Relaxed crystal structures

OsGaAl (Fdd2), relaxed in PBE:
{"group": "Fdd2", "cell": {"a": 4.73, "b": 8.846, "c": 8.189}, "sites": [["Os", "8a", 0, 0, 0], ["Al", "8a", 0, 0, 0.3286], ["Ga", "8a", 0, 0, 0.6649]]}

HfAuGa (F-43m), relaxed in PBE:
{"group": "F-43m", "cell": {"a": 6.275}, "sites": [["Hf", "4a", 0, 0, 0], ["Ga", "4b", 0.5, 0.5, 0.5], ["Au", "4c", 0.25, 0.25, 0.25]]}

LiGaSn (F-43m), relaxed in PBE:
{"group": "F-43m", "cell": {"a": 6.47}, "sites": [["Li", "4a", 0, 0, 0], ["Ga", "4b", 0.5, 0.5, 0.5], ["Sn", "4c", 0.25, 0.25, 0.25]]}
